Relaxed structures from a DFT study of the reaction O-Hf(C5H5)(NMe2)2* + H2 → O-HfH(C5H5)(NMe2)* + HNMe2 (co-reactant's ligand exchange; following O-H* + HfCp(NMe2)3 → O-Hf(C5H5)(NMe2)2* + HNMe2; the grafted Hf is bonded to one O of the surface) on α-cristobalite SiO2(101) with 4.9 single silanols per nm²

They can include metastable forms and reference structures, such as a clean host or a free molecule. Learned potentials proposed many of the starting structures, and made any amorphous part.

A slab (C7H27HfNO64Si32), relaxed in r2SCAN+rVV10 with the first 40 atoms held:
132
Lattice="12.8567 0 0 -2.0524 12.6918 0 0 0 27.5" pbc="T T F"
H 7.08 2.814 6
H 3.353 5.987 6
H -0.375 9.16 6
H 8.755 12.333 6
H 1.73 0.184 6.474
H 10.859 3.357 6.474
H 7.132 6.53 6.474
H 3.405 9.703 6.474
O 5.86 1.102 7.332
O 2.133 4.275 7.332
O 11.262 7.448 7.332
O 7.535 10.621 7.332
Si 6.589 2.542 7.355
Si 2.862 5.715 7.355
Si -0.866 8.888 7.355
Si 8.264 12.061 7.355
Si 2.254 0.294 7.843
O 9.266 0.518 7.774
Si 11.383 3.467 7.843
O 5.539 3.691 7.774
Si 7.656 6.64 7.843
O 1.812 6.864 7.774
Si 3.929 9.813 7.843
O 10.942 10.037 7.774
O 0 2.816 7.898
O 9.129 5.989 7.898
O 5.402 9.162 7.898
O 1.675 12.335 7.898
Si 5.232 0.017 8.345
O 2.383 1.84 8.29
Si 1.505 3.19 8.345
O 11.512 5.013 8.29
Si 10.634 6.363 8.345
O 7.785 8.186 8.29
Si 6.907 9.536 8.345
O 4.058 11.358 8.29
O 7.806 2.577 8.414
O 4.078 5.75 8.414
O 0.351 8.923 8.414
O 9.48 12.096 8.414
Si 10.776 11.238 8.849
Si 9.108 1.721 8.851
O 10.408 2.677 8.863
Si 5.377 4.892 8.858
O 6.68 5.847 8.864
Si 1.649 8.064 8.853
O 2.953 9.018 8.865
O -0.774 12.189 8.866
O 1.539 3.86 9.807
O 10.669 7.01 9.82
O 6.95 10.171 9.823
O 5.22 0.617 9.851
O 1.447 7.481 10.347
O 10.537 10.668 10.34
O 8.937 1.156 10.354
O 5.192 4.335 10.366
O 0.154 2.128 11.191
Si 0.885 3.575 11.245
O 9.207 5.341 11.216
O 5.473 8.515 11.228
Si 4.615 0.391 11.335
Si 9.999 6.753 11.258
Si 6.274 9.926 11.26
O 1.759 11.679 11.371
O -0.177 4.741 11.597
O 8.983 7.957 11.601
O 5.271 11.146 11.578
O 3.618 1.609 11.707
Si 9.432 1.374 11.882
Si 5.673 4.541 11.902
Si 1.924 7.669 11.883
Si 11.059 10.846 11.86
O -0.34 10.184 12.015
O 10.911 0.776 12.118
O 7.148 3.933 12.136
O 3.406 7.067 12.101
Si 12.466 1.12 12.345
O 9.535 2.94 12.264
O 5.793 6.109 12.285
O 2.032 9.221 12.297
O -1.649 12.407 12.262
O 5.812 0.41 12.423
O 2.051 3.628 12.356
Si 8.695 4.312 12.366
O 11.158 6.754 12.387
Si 4.94 7.477 12.358
O 7.425 9.925 12.396
Si 1.175 10.589 12.423
Si -0.39 5.871 12.739
O 8.395 0.586 12.832
Si 3.354 2.775 12.804
O 0.892 6.853 12.83
Si 8.751 9.072 12.753
O 10.014 10.081 12.838
Si 5.096 12.252 12.756
O 4.636 3.763 12.868
O -0.151 1.847 13.788
O 8.923 5.021 13.82
O 5.109 8.194 13.819
O 1.273 11.149 13.92
H 0.774 1.917 14.075
H 4.886 10.534 14.144
O 2.885 2.187 14.238
H 9.828 4.973 14.16
O -0.742 5.15 14.159
H 6.001 8.178 14.191
O 8.436 8.34 14.173
O 4.965 11.494 14.183
H -0.415 4.252 14.283
H 8.72 7.423 14.263
H 3.379 1.57 14.813
H 10.701 11.566 14.947
H -0.733 12.61 14.928
H 3.328 9.091 15.43
C -1.419 12.062 15.591
Hf 1.224 11.326 15.872
H 3.644 0.466 16.043
H 0.121 0.127 16.197
C 2.948 9.632 16.286
N -0.687 11.108 16.414
H 4.289 11.402 16.414
H 10.535 9.803 16.604
C 3.466 10.835 16.819
H 1.207 8.385 16.917
C 1.825 9.258 17.072
C -1.572 10.31 17.226
H -1.015 9.55 17.772
C 2.674 11.199 17.934
H 10.741 10.929 17.953
C 1.67 10.223 18.097
H 2.805 12.085 18.536
H 0.896 10.232 18.849

A slab (C7H27HfNO64Si32), relaxed in r2SCAN+rVV10 with the first 40 atoms held:
132
Lattice="12.8567 0 0 -2.0524 12.6918 0 0 0 27.5" pbc="T T F"
H 7.08 2.814 6
H 3.353 5.987 6
H -0.375 9.16 6
H 8.755 12.333 6
H 1.73 0.184 6.474
H 10.859 3.357 6.474
H 7.132 6.53 6.474
H 3.405 9.703 6.474
O 5.86 1.102 7.332
O 2.133 4.275 7.332
O 11.262 7.448 7.332
O 7.535 10.621 7.332
Si 6.589 2.542 7.355
Si 2.862 5.715 7.355
Si -0.866 8.888 7.355
Si 8.264 12.061 7.355
Si 2.254 0.294 7.843
O 9.266 0.518 7.774
Si 11.383 3.467 7.843
O 5.539 3.691 7.774
Si 7.656 6.64 7.843
O 1.812 6.864 7.774
Si 3.929 9.813 7.843
O 10.942 10.037 7.774
O 0 2.816 7.898
O 9.129 5.989 7.898
O 5.402 9.162 7.898
O 1.675 12.335 7.898
Si 5.232 0.017 8.345
O 2.383 1.84 8.29
Si 1.505 3.19 8.345
O 11.512 5.013 8.29
Si 10.634 6.363 8.345
O 7.785 8.186 8.29
Si 6.907 9.536 8.345
O 4.058 11.358 8.29
O 7.806 2.577 8.414
O 4.078 5.75 8.414
O 0.351 8.923 8.414
O 9.48 12.096 8.414
Si 10.776 11.238 8.849
Si 9.108 1.721 8.851
O 10.408 2.677 8.863
Si 5.377 4.892 8.858
O 6.68 5.847 8.864
Si 1.649 8.064 8.853
O 2.953 9.018 8.865
O -0.774 12.189 8.866
O 1.537 3.859 9.807
O 10.668 7.01 9.82
O 6.951 10.171 9.823
O 5.219 0.616 9.851
O 1.447 7.481 10.347
O 10.54 10.666 10.339
O 8.937 1.155 10.354
O 5.191 4.336 10.366
O 0.151 2.132 11.195
Si 0.884 3.577 11.246
O 9.207 5.342 11.218
O 5.474 8.516 11.229
Si 4.613 0.393 11.335
Si 9.998 6.754 11.258
Si 6.273 9.927 11.259
O 1.756 11.682 11.374
O -0.176 4.745 11.599
O 8.981 7.958 11.601
O 5.27 11.147 11.575
O 3.618 1.612 11.706
Si 9.431 1.374 11.882
Si 5.673 4.542 11.902
Si 1.925 7.671 11.881
Si 11.06 10.845 11.86
O -0.339 10.184 12.022
O 10.91 0.775 12.119
O 7.148 3.934 12.137
O 3.406 7.068 12.101
Si 12.465 1.12 12.346
O 9.535 2.94 12.264
O 5.793 6.11 12.286
O 2.036 9.224 12.293
O -1.649 12.407 12.258
O 5.811 0.411 12.423
O 2.051 3.63 12.357
Si 8.695 4.312 12.367
O 11.157 6.757 12.387
Si 4.94 7.477 12.358
O 7.424 9.927 12.396
Si 1.177 10.59 12.425
Si -0.39 5.876 12.74
O 8.394 0.586 12.831
Si 3.354 2.776 12.803
O 0.892 6.858 12.83
Si 8.749 9.074 12.752
O 10.014 10.081 12.837
Si 5.095 12.252 12.753
O 4.635 3.764 12.869
O -0.151 1.839 13.792
O 8.924 5.018 13.822
O 5.107 8.195 13.82
O 1.28 11.145 13.924
H 0.774 1.909 14.079
H 4.876 10.532 14.138
O 2.884 2.188 14.237
H 9.829 4.969 14.161
O -0.744 5.161 14.162
H 6 8.183 14.19
O 8.433 8.344 14.174
O 4.965 11.491 14.179
H -0.399 4.272 14.3
H 8.724 7.43 14.268
H 3.378 1.57 14.812
H -0.753 12.57 14.9
H 10.694 11.51 14.956
H 3.314 9.064 15.468
C -1.427 12.03 15.582
Hf 1.231 11.324 15.877
H 3.635 0.466 16.049
H 0.107 0.102 16.174
C 2.944 9.625 16.316
N -0.679 11.105 16.423
H 4.3 11.388 16.393
H 10.558 9.788 16.658
C 3.476 10.836 16.818
H 1.198 8.406 16.987
C 1.824 9.277 17.118
C -1.553 10.322 17.262
H -0.986 9.584 17.828
C 2.695 11.231 17.93
H 10.756 10.956 17.971
C 1.684 10.266 18.122
H 2.838 12.128 18.512
H 0.917 10.299 18.879

A slab (C7H27HfNO64Si32), relaxed in r2SCAN+rVV10 with the first 40 atoms held:
132
Lattice="12.8567 0 0 -2.0524 12.6918 0 0 0 27.5" pbc="T T F"
H 7.08 2.814 6
H 3.353 5.987 6
H -0.375 9.16 6
H 8.755 12.333 6
H 1.73 0.184 6.474
H 10.859 3.357 6.474
H 7.132 6.53 6.474
H 3.405 9.703 6.474
O 5.86 1.102 7.332
O 2.133 4.275 7.332
O 11.262 7.448 7.332
O 7.535 10.621 7.332
Si 6.589 2.542 7.355
Si 2.862 5.715 7.355
Si -0.866 8.888 7.355
Si 8.264 12.061 7.355
Si 2.254 0.294 7.843
O 9.266 0.518 7.774
Si 11.383 3.467 7.843
O 5.539 3.691 7.774
Si 7.656 6.64 7.843
O 1.812 6.864 7.774
Si 3.929 9.813 7.843
O 10.942 10.037 7.774
O 0 2.816 7.898
O 9.129 5.989 7.898
O 5.402 9.162 7.898
O 1.675 12.335 7.898
Si 5.232 0.017 8.345
O 2.383 1.84 8.29
Si 1.505 3.19 8.345
O 11.512 5.013 8.29
Si 10.634 6.363 8.345
O 7.785 8.186 8.29
Si 6.907 9.536 8.345
O 4.058 11.358 8.29
O 7.806 2.577 8.414
O 4.078 5.75 8.414
O 0.351 8.923 8.414
O 9.48 12.096 8.414
Si 9.107 1.719 8.853
O 10.407 2.677 8.864
Si 5.378 4.892 8.855
O 6.68 5.847 8.864
Si 1.651 8.065 8.853
O 2.954 9.02 8.864
Si 10.776 11.238 8.851
O -0.775 12.19 8.865
O 5.229 0.658 9.831
O 1.522 3.839 9.816
O 10.665 7.002 9.825
O 6.946 10.176 9.822
O 10.545 10.663 10.342
O 8.932 1.149 10.355
O 5.19 4.328 10.36
O 1.463 7.495 10.355
O 0.105 2.146 11.242
O 9.213 5.325 11.23
O 5.484 8.496 11.213
O 1.743 11.682 11.242
Si 4.585 0.405 11.292
Si 0.866 3.577 11.26
Si 9.992 6.745 11.261
Si 6.271 9.914 11.255
O -0.169 4.774 11.598
O 8.966 7.944 11.597
O 5.247 11.113 11.59
O 3.587 1.609 11.692
Si 9.409 1.352 11.891
Si 5.665 4.53 11.897
Si 1.927 7.703 11.893
Si 11.052 10.845 11.869
O -0.337 10.203 12.035
O 10.884 0.755 12.145
O 7.14 3.925 12.141
O 3.405 7.104 12.147
O 9.512 2.916 12.282
O 5.781 6.097 12.282
O 2.035 9.262 12.294
O -1.667 12.404 12.265
O 5.774 0.393 12.392
Si 12.439 1.109 12.384
O 2.037 3.632 12.365
Si 8.687 4.298 12.375
O 11.146 6.763 12.397
Si 4.954 7.477 12.362
O 7.422 9.929 12.392
Si 1.186 10.64 12.357
Si -0.387 5.897 12.743
Si 8.743 9.065 12.746
Si 5.048 12.231 12.745
O 8.355 0.558 12.827
Si 3.336 2.769 12.805
O 0.881 6.9 12.836
O 10.015 10.057 12.835
O 4.629 3.749 12.858
O -0.175 1.795 13.841
O 8.912 5 13.833
O 5.183 8.199 13.814
O 1.357 11.33 13.795
H 6.092 8.172 14.147
H 0.728 1.738 14.189
O 2.92 2.18 14.245
H 9.818 4.956 14.17
O -0.725 5.179 14.167
O 8.391 8.33 14.159
H 4.955 10.546 14.189
O 4.818 11.501 14.183
H -0.348 4.305 14.319
H 8.722 7.433 14.279
H 6.017 1.327 14.601
H 3.513 1.622 14.826
H 3.292 9.053 15.091
C 5.737 1.521 15.633
H 5.573 2.601 15.735
H 0.719 8.59 15.653
Hf 1.612 11.635 15.692
C 2.75 9.442 15.941
N 4.53 0.786 15.979
C 1.399 9.185 16.248
H -0.13 11.966 16.161
H 6.576 1.242 16.282
C 3.273 10.305 16.942
H 4.28 10.692 16.983
H 3.619 2.229 17.243
C 4.017 1.208 17.284
C 1.072 9.892 17.43
H 3.175 0.573 17.601
H 0.109 9.905 17.914
C 2.237 10.567 17.868
H 4.795 1.163 18.057
H 2.314 11.197 18.742
